Relaxed crystal structures

Zr3O3N2 (Cmcm), relaxed in r2SCANh:
{"group": "Cmcm", "cell": {"a": 4.041, "b": 10.622, "c": 10.623}, "sites": [["Zr", "4c", 0, 0.1908, 0.25], ["Zr", "8f", 0, 0.1433, 0.5577], ["O", "4c", 0, 0.7531, 0.25], ["O", "8f", 0, 0.0437, 0.1155], ["N", "8f", 0, 0.2986, 0.0789]]}

Zr23TiO24N16 (Pmm2), relaxed in r2SCANh:
{"group": "Pmm2", "cell": {"a": 10.565, "b": 8.069, "c": 10.605}, "sites": [["Ti", "1a", 0, 0, 0.1963], ["Zr", "1b", 0, 0.5, 0.1876], ["Zr", "1c", 0.5, 0, 0.8104], ["Zr", "1d", 0.5, 0.5, 0.8086], ["Zr", "2e", 0.3019, 0, 0.1427], ["Zr", "2f", 0.3082, 0.5, 0.1436], ["Zr", "2e", 0.1894, 0, 0.8597], ["Zr", "2f", 0.1924, 0.5, 0.8562], ["Zr", "2g", 0, 0.2499, 0.6911], ["Zr", "2h", 0.5, 0.2475, 0.3094], ["Zr", "4i", 0.3078, 0.2487, 0.643], ["Zr", "4i", 0.1882, 0.2498, 0.3552], ["O", "1a", 0, 0, 0.7544], ["O", "1b", 0, 0.5, 0.7525], ["O", "1c", 0.5, 0, 0.2469], ["O", "1d", 0.5, 0.5, 0.246], ["O", "2e", 0.1282, 0, 0.0476], ["O", "2f", 0.1353, 0.5, 0.0429], ["O", "2e", 0.3637, 0, 0.9581], ["O", "2f", 0.3662, 0.5, 0.9567], ["O", "2g", 0, 0.2461, 0.2459], ["O", "2h", 0.5, 0.2495, 0.7472], ["O", "4i", 0.1337, 0.2489, 0.5433], ["O", "4i", 0.3644, 0.2465, 0.4555], ["N", "2e", 0.1586, 0, 0.2958], ["N", "2f", 0.1691, 0.5, 0.2994], ["N", "2e", 0.3287, 0, 0.7027], ["N", "2f", 0.3288, 0.5, 0.7003], ["N", "4i", 0.1711, 0.2496, 0.7993], ["N", "4i", 0.3264, 0.2489, 0.2021]]}

MgUZr22O24N16 (Pm), relaxed in r2SCANh:
{"group": "Pm", "cell": {"a": 10.613, "b": 8.089, "c": 10.631, "beta": 90.02}, "sites": [["Mg", "1a", -0.0038, 0, 0.181], ["Zr", "1b", -0.0012, 0.5, 0.1923], ["Zr", "1a", 0.5035, 0, 0.8063], ["Zr", "1b", 0.5009, 0.5, 0.8085], ["U", "1a", 0.3071, 0, 0.1455], ["Zr", "1a", 0.6989, 0, 0.1448], ["Zr", "1b", 0.3072, 0.5, 0.1411], ["Zr", "1b", 0.6936, 0.5, 0.1449], ["Zr", "1a", 0.1882, 0, 0.8542], ["Zr", "1a", 0.8084, 0, 0.8606], ["Zr", "1b", 0.1921, 0.5, 0.8557], ["Zr", "1b", 0.8074, 0.5, 0.8579], ["Zr", "2c", -0.0014, 0.2505, 0.6918], ["Zr", "2c", 0.5045, 0.2524, 0.3148], ["Zr", "2c", 0.3085, 0.2501, 0.6428], ["Zr", "2c", 0.6935, 0.2503, 0.6433], ["Zr", "2c", 0.1847, 0.2535, 0.3588], ["Zr", "2c", 0.8137, 0.2452, 0.3547], ["O", "1a", 0.0005, 0, 0.754], ["O", "1b", -0.0002, 0.5, 0.7532], ["O", "1a", 0.4962, 0, 0.2583], ["O", "1b", 0.4956, 0.5, 0.2488], ["O", "1a", 0.1349, 0, 0.0414], ["O", "1a", 0.8632, 0, 0.0427], ["O", "1b", 0.1357, 0.5, 0.0436], ["O", "1b", 0.866, 0.5, 0.0441], ["O", "1a", 0.3662, 0, 0.9561], ["O", "1a", 0.6324, 0, 0.9555], ["O", "1b", 0.366, 0.5, 0.9555], ["O", "1b", 0.6345, 0.5, 0.9563], ["O", "2c", 0.0037, 0.2549, 0.2615], ["O", "2c", 0.5, 0.2504, 0.7457], ["O", "2c", 0.1329, 0.2476, 0.5437], ["O", "2c", 0.8661, 0.2503, 0.5442], ["O", "2c", 0.363, 0.2568, 0.4552], ["O", "2c", 0.635, 0.2507, 0.457], ["N", "1a", 0.1874, 0, 0.2969], ["N", "1a", 0.8268, 0, 0.2996], ["N", "1b", 0.1772, 0.5, 0.2981], ["N", "1b", 0.8281, 0.5, 0.2969], ["N", "1a", 0.3287, 0, 0.7013], ["N", "1a", 0.671, 0, 0.6997], ["N", "1b", 0.3289, 0.5, 0.7012], ["N", "1b", 0.6716, 0.5, 0.7014], ["N", "2c", 0.1711, 0.2505, 0.7976], ["N", "2c", 0.8288, 0.25, 0.7993], ["N", "2c", 0.327, 0.2466, 0.195], ["N", "2c", 0.6694, 0.2501, 0.2023]]}

Zr22TaNbO24N16 (Pm), relaxed in r2SCANh:
{"group": "Pm", "cell": {"a": 10.66, "b": 8.033, "c": 10.553, "beta": 90.96}, "sites": [["Zr", "1a", -0.004, 0, 0.194], ["Zr", "1b", -0.0015, 0.5, 0.1943], ["Zr", "1a", 0.5068, 0, 0.8073], ["Zr", "1b", 0.5014, 0.5, 0.8101], ["Nb", "1a", 0.2853, 0, 0.1319], ["Zr", "1a", 0.6862, 0, 0.1444], ["Zr", "1b", 0.3043, 0.5, 0.145], ["Zr", "1b", 0.6893, 0.5, 0.1449], ["Ta", "1a", 0.2146, 0, 0.8754], ["Zr", "1a", 0.8134, 0, 0.8598], ["Zr", "1b", 0.1952, 0.5, 0.8608], ["Zr", "1b", 0.8102, 0.5, 0.8599], ["Zr", "2c", 0.003, 0.2457, 0.6962], ["Zr", "2c", 0.4965, 0.2453, 0.3088], ["Zr", "2c", 0.3087, 0.2469, 0.6461], ["Zr", "2c", 0.695, 0.251, 0.6441], ["Zr", "2c", 0.1907, 0.2465, 0.3594], ["Zr", "2c", 0.8056, 0.25, 0.359], ["O", "1a", -0.0033, 0, 0.7517], ["O", "1b", 0.0094, 0.5, 0.7589], ["O", "1a", 0.5032, 0, 0.254], ["O", "1b", 0.4905, 0.5, 0.2462], ["O", "1a", 0.1114, 0, 0.0377], ["O", "1a", 0.8589, 0, 0.0489], ["O", "1b", 0.1318, 0.5, 0.0448], ["O", "1b", 0.8634, 0.5, 0.0482], ["O", "1a", 0.3845, 0, 0.9593], ["O", "1a", 0.6385, 0, 0.9545], ["O", "1b", 0.3679, 0.5, 0.9601], ["O", "1b", 0.636, 0.5, 0.9561], ["O", "2c", -0.0023, 0.2508, 0.2576], ["O", "2c", 0.5022, 0.251, 0.745], ["O", "2c", 0.1354, 0.2506, 0.549], ["O", "2c", 0.8672, 0.2513, 0.547], ["O", "2c", 0.3646, 0.2487, 0.4573], ["O", "2c", 0.6333, 0.2512, 0.457], ["N", "1a", 0.1666, 0, 0.3062], ["N", "1a", 0.8255, 0, 0.3014], ["N", "1b", 0.1731, 0.5, 0.3003], ["N", "1b", 0.8277, 0.5, 0.3007], ["N", "1a", 0.3303, 0, 0.7038], ["N", "1a", 0.6754, 0, 0.7011], ["N", "1b", 0.3259, 0.5, 0.7049], ["N", "1b", 0.6721, 0.5, 0.7034], ["N", "2c", 0.1784, 0.2367, 0.8133], ["N", "2c", 0.8334, 0.2516, 0.8017], ["N", "2c", 0.3204, 0.2379, 0.1933], ["N", "2c", 0.666, 0.2515, 0.2027]]}

UZr23CO23N16 (Pm), relaxed in r2SCANh:
{"group": "Pm", "cell": {"a": 10.64, "b": 8.102, "c": 10.654, "beta": 90.13}, "sites": [["Zr", "1a", -0.0039, 0, 0.1911], ["Zr", "1b", 0, 0.5, 0.1908], ["Zr", "1a", 0.5037, 0, 0.806], ["Zr", "1b", 0.5021, 0.5, 0.8097], ["U", "1a", 0.3154, 0, 0.147], ["Zr", "1a", 0.6854, 0, 0.1475], ["Zr", "1b", 0.3092, 0.5, 0.1421], ["Zr", "1b", 0.6927, 0.5, 0.1445], ["Zr", "1a", 0.1933, 0, 0.8525], ["Zr", "1a", 0.8092, 0, 0.8598], ["Zr", "1b", 0.1936, 0.5, 0.8568], ["Zr", "1b", 0.8092, 0.5, 0.8584], ["Zr", "2c", 0.0004, 0.2502, 0.6928], ["Zr", "2c", 0.5038, 0.2514, 0.3128], ["Zr", "2c", 0.3096, 0.2516, 0.6434], ["Zr", "2c", 0.6949, 0.2506, 0.6446], ["Zr", "2c", 0.1902, 0.2545, 0.3608], ["Zr", "2c", 0.8095, 0.2506, 0.3576], ["O", "1a", 0.0023, 0, 0.7542], ["O", "1b", 0.0013, 0.5, 0.7547], ["C", "1a", 0.4928, 0, 0.245], ["O", "1b", 0.4974, 0.5, 0.2346], ["O", "1a", 0.1377, 0, 0.043], ["O", "1a", 0.8691, 0, 0.0447], ["O", "1b", 0.1354, 0.5, 0.0434], ["O", "1b", 0.8666, 0.5, 0.0449], ["O", "1a", 0.3682, 0, 0.9502], ["O", "1a", 0.6365, 0, 0.956], ["O", "1b", 0.3669, 0.5, 0.9567], ["O", "1b", 0.6361, 0.5, 0.957], ["O", "2c", 0.0023, 0.2494, 0.2539], ["O", "2c", 0.5016, 0.2504, 0.7463], ["O", "2c", 0.1342, 0.2482, 0.5452], ["O", "2c", 0.8674, 0.2513, 0.546], ["O", "2c", 0.3632, 0.2643, 0.4569], ["O", "2c", 0.6373, 0.2532, 0.459], ["N", "1a", 0.1757, 0, 0.2994], ["N", "1a", 0.8313, 0, 0.3006], ["N", "1b", 0.1719, 0.5, 0.2996], ["N", "1b", 0.8331, 0.5, 0.3003], ["N", "1a", 0.3304, 0, 0.6991], ["N", "1a", 0.6738, 0, 0.7013], ["N", "1b", 0.3305, 0.5, 0.7032], ["N", "1b", 0.6731, 0.5, 0.7034], ["N", "2c", 0.1731, 0.2504, 0.7983], ["N", "2c", 0.8309, 0.2498, 0.8008], ["N", "2c", 0.3238, 0.2495, 0.1998], ["N", "2c", 0.6755, 0.253, 0.2051]]}

CaUZr22O24N16 (Pm), relaxed in r2SCANh:
{"group": "Pm", "cell": {"a": 10.693, "b": 8.092, "c": 10.657, "beta": 90.05}, "sites": [["Ca", "1a", -0.0019, 0, 0.1833], ["Zr", "1b", -0.0016, 0.5, 0.1969], ["Zr", "1a", 0.5033, 0, 0.804], ["Zr", "1b", 0.5009, 0.5, 0.8089], ["U", "1a", 0.3138, 0, 0.144], ["Zr", "1a", 0.6929, 0, 0.1447], ["Zr", "1b", 0.3069, 0.5, 0.1405], ["Zr", "1b", 0.6936, 0.5, 0.1444], ["Zr", "1a", 0.1918, 0, 0.8509], ["Zr", "1a", 0.8047, 0, 0.8579], ["Zr", "1b", 0.192, 0.5, 0.8563], ["Zr", "1b", 0.8078, 0.5, 0.8587], ["Zr", "2c", -0.0013, 0.2503, 0.6916], ["Zr", "2c", 0.5047, 0.2545, 0.3151], ["Zr", "2c", 0.3083, 0.2515, 0.6428], ["Zr", "2c", 0.6938, 0.2517, 0.6439], ["Zr", "2c", 0.1885, 0.254, 0.3601], ["Zr", "2c", 0.8097, 0.2469, 0.3569], ["O", "1a", 0.001, 0, 0.7526], ["O", "1b", -0.0001, 0.5, 0.7542], ["O", "1a", 0.4972, 0, 0.2593], ["O", "1b", 0.4946, 0.5, 0.2496], ["O", "1a", 0.1465, 0, 0.0362], ["O", "1a", 0.8518, 0, 0.0391], ["O", "1b", 0.1351, 0.5, 0.045], ["O", "1b", 0.8666, 0.5, 0.0458], ["O", "1a", 0.3698, 0, 0.9528], ["O", "1a", 0.6285, 0, 0.953], ["O", "1b", 0.3653, 0.5, 0.9551], ["O", "1b", 0.6354, 0.5, 0.956], ["O", "2c", 0.0029, 0.2618, 0.2735], ["O", "2c", 0.5, 0.2512, 0.7444], ["O", "2c", 0.1338, 0.2489, 0.5437], ["O", "2c", 0.8651, 0.2517, 0.5449], ["O", "2c", 0.3635, 0.2593, 0.4556], ["O", "2c", 0.6341, 0.2555, 0.458], ["N", "1a", 0.1956, 0, 0.2978], ["N", "1a", 0.815, 0, 0.3037], ["N", "1b", 0.1801, 0.5, 0.2973], ["N", "1b", 0.8252, 0.5, 0.2963], ["N", "1a", 0.3291, 0, 0.6989], ["N", "1a", 0.6709, 0, 0.6981], ["N", "1b", 0.3291, 0.5, 0.7024], ["N", "1b", 0.6717, 0.5, 0.7031], ["N", "2c", 0.1712, 0.2511, 0.7964], ["N", "2c", 0.8292, 0.2504, 0.7987], ["N", "2c", 0.3299, 0.2465, 0.1935], ["N", "2c", 0.6667, 0.2513, 0.2021]]}

CaUZr22O24N16 (P1), relaxed in r2SCANh:
{"group": "P1", "cell": {"a": 10.692, "b": 8.075, "c": 11.396, "alpha": 69.53, "beta": 90.04, "gamma": 90.03}, "sites": [["Ca", "1a", 0.998, 0.0923, 0.1369], ["Zr", "1a", -0.0012, 0.5947, 0.8957], ["Zr", "1a", -0.0012, 0.0965, 0.6434], ["Zr", "1a", -0.0015, 0.5991, 0.3954], ["Zr", "1a", 0.5011, 0.4035, 0.607], ["Zr", "1a", 0.5046, 0.9025, 0.3631], ["Zr", "1a", 0.5049, 0.413, 0.1081], ["Zr", "1a", 0.5034, 0.9036, 0.8531], ["U", "1a", 0.3135, 0.0733, 0.1087], ["Zr", "1a", 0.3076, 0.5755, 0.8533], ["Zr", "1a", 0.3083, 0.0715, 0.6055], ["Zr", "1a", 0.308, 0.566, 0.359], ["Zr", "1a", 0.6935, 0.0729, 0.1083], ["Zr", "1a", 0.6936, 0.5701, 0.8579], ["Zr", "1a", 0.6932, 0.0729, 0.6071], ["Zr", "1a", 0.694, 0.5737, 0.3583], ["Zr", "1a", 0.1928, 0.427, 0.643], ["Zr", "1a", 0.188, 0.9244, 0.3967], ["Zr", "1a", 0.1877, 0.4357, 0.1418], ["Zr", "1a", 0.1923, 0.9278, 0.888], ["Zr", "1a", 0.8073, 0.4285, 0.643], ["Zr", "1a", 0.8103, 0.9337, 0.3905], ["Zr", "1a", 0.8103, 0.4265, 0.1448], ["Zr", "1a", 0.8044, 0.928, 0.8931], ["O", "1a", 0.0008, 0.3787, 0.5668], ["O", "1a", 0.002, 0.8749, 0.334], ["O", "1a", 0.002, 0.3976, 0.0731], ["O", "1a", 0.0022, 0.8767, 0.8152], ["O", "1a", 0.4982, 0.1299, 0.1938], ["O", "1a", 0.4975, 0.6226, 0.9346], ["O", "1a", 0.4998, 0.1235, 0.683], ["O", "1a", 0.4974, 0.6241, 0.436], ["O", "1a", 0.1465, 0.0178, 0.0277], ["O", "1a", 0.1349, 0.5218, 0.7823], ["O", "1a", 0.1338, 0.0251, 0.5306], ["O", "1a", 0.134, 0.5201, 0.2847], ["O", "1a", 0.8518, 0.0196, 0.029], ["O", "1a", 0.8661, 0.5171, 0.7856], ["O", "1a", 0.8654, 0.0244, 0.5326], ["O", "1a", 0.8657, 0.5272, 0.2828], ["O", "1a", 0.3652, 0.4763, 0.7165], ["O", "1a", 0.3636, 0.9669, 0.4713], ["O", "1a", 0.3636, 0.4878, 0.2113], ["O", "1a", 0.3696, 0.9802, 0.9635], ["O", "1a", 0.635, 0.4773, 0.7169], ["O", "1a", 0.6342, 0.9764, 0.4695], ["O", "1a", 0.6344, 0.4834, 0.2165], ["O", "1a", 0.6284, 0.9767, 0.9653], ["N", "1a", 0.1949, 0.1497, 0.2235], ["N", "1a", 0.1757, 0.6491, 0.9713], ["N", "1a", 0.1719, 0.1492, 0.7211], ["N", "1a", 0.1758, 0.6469, 0.4736], ["N", "1a", 0.8156, 0.1534, 0.228], ["N", "1a", 0.8271, 0.6504, 0.971], ["N", "1a", 0.829, 0.1488, 0.7229], ["N", "1a", 0.8275, 0.6473, 0.4752], ["N", "1a", 0.3303, 0.349, 0.5247], ["N", "1a", 0.3293, 0.8508, 0.2697], ["N", "1a", 0.3292, 0.345, 0.0225], ["N", "1a", 0.3295, 0.8508, 0.7733], ["N", "1a", 0.6702, 0.3513, 0.5261], ["N", "1a", 0.6687, 0.8504, 0.2777], ["N", "1a", 0.6685, 0.3529, 0.0261], ["N", "1a", 0.6695, 0.8495, 0.7733]]}

ZnUZr22O24N16 (Pm), relaxed in r2SCANh:
{"group": "Pm", "cell": {"a": 10.603, "b": 8.1, "c": 10.636, "beta": 89.89}, "sites": [["Zn", "1a", -0.0062, 0, 0.1812], ["Zr", "1b", -0.0002, 0.5, 0.1924], ["Zr", "1a", 0.503, 0, 0.8065], ["Zr", "1b", 0.5008, 0.5, 0.8084], ["U", "1a", 0.3053, 0, 0.146], ["Zr", "1a", 0.6989, 0, 0.1433], ["Zr", "1b", 0.3083, 0.5, 0.1414], ["Zr", "1b", 0.6938, 0.5, 0.1449], ["Zr", "1a", 0.1871, 0, 0.8543], ["Zr", "1a", 0.8081, 0, 0.8584], ["Zr", "1b", 0.1919, 0.5, 0.856], ["Zr", "1b", 0.8073, 0.5, 0.8576], ["Zr", "2c", -0.0014, 0.2509, 0.6916], ["Zr", "2c", 0.5046, 0.2516, 0.3143], ["Zr", "2c", 0.3087, 0.2501, 0.6433], ["Zr", "2c", 0.6933, 0.2504, 0.6428], ["Zr", "2c", 0.1854, 0.2544, 0.3595], ["Zr", "2c", 0.8144, 0.2457, 0.3541], ["O", "1a", 0, 0, 0.7532], ["O", "1b", -0.0003, 0.5, 0.7532], ["O", "1a", 0.4965, 0, 0.2574], ["O", "1b", 0.4966, 0.5, 0.2485], ["O", "1a", 0.1322, 0, 0.0414], ["O", "1a", 0.8628, 0, 0.0394], ["O", "1b", 0.1363, 0.5, 0.0441], ["O", "1b", 0.8663, 0.5, 0.0439], ["O", "1a", 0.3647, 0, 0.9567], ["O", "1a", 0.6319, 0, 0.9554], ["O", "1b", 0.3661, 0.5, 0.9553], ["O", "1b", 0.6345, 0.5, 0.9562], ["O", "2c", 0.0048, 0.2599, 0.2651], ["O", "2c", 0.4998, 0.2503, 0.746], ["O", "2c", 0.1335, 0.2486, 0.5443], ["O", "2c", 0.8663, 0.2505, 0.5437], ["O", "2c", 0.3641, 0.2571, 0.4557], ["O", "2c", 0.6356, 0.2487, 0.4563], ["N", "1a", 0.1883, 0, 0.299], ["N", "1a", 0.8317, 0, 0.2965], ["N", "1b", 0.1794, 0.5, 0.2983], ["N", "1b", 0.8271, 0.5, 0.2969], ["N", "1a", 0.3284, 0, 0.7018], ["N", "1a", 0.6704, 0, 0.6991], ["N", "1b", 0.3288, 0.5, 0.7014], ["N", "1b", 0.6714, 0.5, 0.7007], ["N", "2c", 0.1706, 0.2505, 0.798], ["N", "2c", 0.8282, 0.2504, 0.7985], ["N", "2c", 0.3273, 0.2464, 0.1951], ["N", "2c", 0.6703, 0.2493, 0.2019]]}

CaZr22MoO24N16 (Pm), relaxed in r2SCANh:
{"group": "Pm", "cell": {"a": 10.689, "b": 8.05, "c": 10.604, "beta": 90.12}, "sites": [["Ca", "1a", -0.0042, 0, 0.1846], ["Zr", "1b", -0.0012, 0.5, 0.1959], ["Zr", "1a", 0.4998, 0, 0.8135], ["Zr", "1b", 0.501, 0.5, 0.8092], ["Mo", "1a", 0.2945, 0, 0.156], ["Zr", "1a", 0.6906, 0, 0.144], ["Zr", "1b", 0.3111, 0.5, 0.1404], ["Zr", "1b", 0.694, 0.5, 0.1439], ["Zr", "1a", 0.2, 0, 0.8577], ["Zr", "1a", 0.8056, 0, 0.8577], ["Zr", "1b", 0.1915, 0.5, 0.8572], ["Zr", "1b", 0.8076, 0.5, 0.8578], ["Zr", "2c", -0.0013, 0.2486, 0.6924], ["Zr", "2c", 0.5035, 0.2481, 0.3105], ["Zr", "2c", 0.3081, 0.2507, 0.6436], ["Zr", "2c", 0.6917, 0.2496, 0.6439], ["Zr", "2c", 0.1906, 0.2552, 0.3589], ["Zr", "2c", 0.8087, 0.247, 0.3579], ["O", "1a", -0.0002, 0, 0.7551], ["O", "1b", 0.0009, 0.5, 0.7551], ["O", "1a", 0.4953, 0, 0.253], ["O", "1b", 0.4909, 0.5, 0.2469], ["O", "1a", 0.1545, 0, 0.0498], ["O", "1a", 0.853, 0, 0.0395], ["O", "1b", 0.1364, 0.5, 0.0458], ["O", "1b", 0.8676, 0.5, 0.0456], ["O", "1a", 0.3684, 0, 0.9626], ["O", "1a", 0.6306, 0, 0.9552], ["O", "1b", 0.3658, 0.5, 0.9557], ["O", "1b", 0.6356, 0.5, 0.956], ["O", "2c", 0.0051, 0.2622, 0.2734], ["O", "2c", 0.4987, 0.2504, 0.7464], ["O", "2c", 0.134, 0.2502, 0.5426], ["O", "2c", 0.8645, 0.2496, 0.5455], ["O", "2c", 0.3633, 0.2513, 0.4542], ["O", "2c", 0.6327, 0.2531, 0.457], ["N", "1a", 0.1916, 0, 0.2956], ["N", "1a", 0.815, 0, 0.3043], ["N", "1b", 0.1849, 0.5, 0.297], ["N", "1b", 0.8263, 0.5, 0.2964], ["N", "1a", 0.3284, 0, 0.703], ["N", "1a", 0.6687, 0, 0.7012], ["N", "1b", 0.3285, 0.5, 0.7015], ["N", "1b", 0.6704, 0.5, 0.7025], ["N", "2c", 0.1717, 0.2494, 0.7983], ["N", "2c", 0.8291, 0.2507, 0.7985], ["N", "2c", 0.3303, 0.2337, 0.188], ["N", "2c", 0.6669, 0.2519, 0.2015]]}

CaUZr22O24N16 (Pmm2), relaxed in r2SCANh:
{"group": "Pmm2", "cell": {"a": 10.695, "b": 8.098, "c": 10.626}, "sites": [["Ca", "1a", 0, 0, 0.1836], ["Zr", "1b", 0, 0.5, 0.1975], ["U", "1c", 0.5, 0, 0.802], ["Zr", "1d", 0.5, 0.5, 0.8101], ["Zr", "2e", 0.3102, 0, 0.14], ["Zr", "2f", 0.3085, 0.5, 0.143], ["Zr", "2e", 0.1881, 0, 0.8565], ["Zr", "2f", 0.1904, 0.5, 0.8586], ["Zr", "2g", 0, 0.2509, 0.6895], ["Zr", "2h", 0.5, 0.2502, 0.3094], ["Zr", "4i", 0.3095, 0.2559, 0.6436], ["Zr", "4i", 0.1913, 0.2536, 0.3575], ["O", "1a", 0, 0, 0.7535], ["O", "1b", 0, 0.5, 0.7525], ["O", "1c", 0.5, 0, 0.2475], ["O", "1d", 0.5, 0.5, 0.2457], ["O", "2e", 0.1471, 0, 0.0405], ["O", "2f", 0.1337, 0.5, 0.0475], ["O", "2e", 0.3665, 0, 0.9543], ["O", "2f", 0.3633, 0.5, 0.9569], ["O", "2g", 0, 0.2602, 0.2725], ["N", "2h", 0.5, 0.247, 0.7436], ["O", "4i", 0.1339, 0.2484, 0.5423], ["O", "4i", 0.3649, 0.2534, 0.4557], ["O", "2e", 0.1831, 0, 0.3033], ["N", "2f", 0.1763, 0.5, 0.3013], ["N", "2e", 0.3288, 0, 0.6994], ["N", "2f", 0.3255, 0.5, 0.703], ["N", "4i", 0.1699, 0.2503, 0.798], ["N", "4i", 0.3287, 0.2487, 0.2013]]}
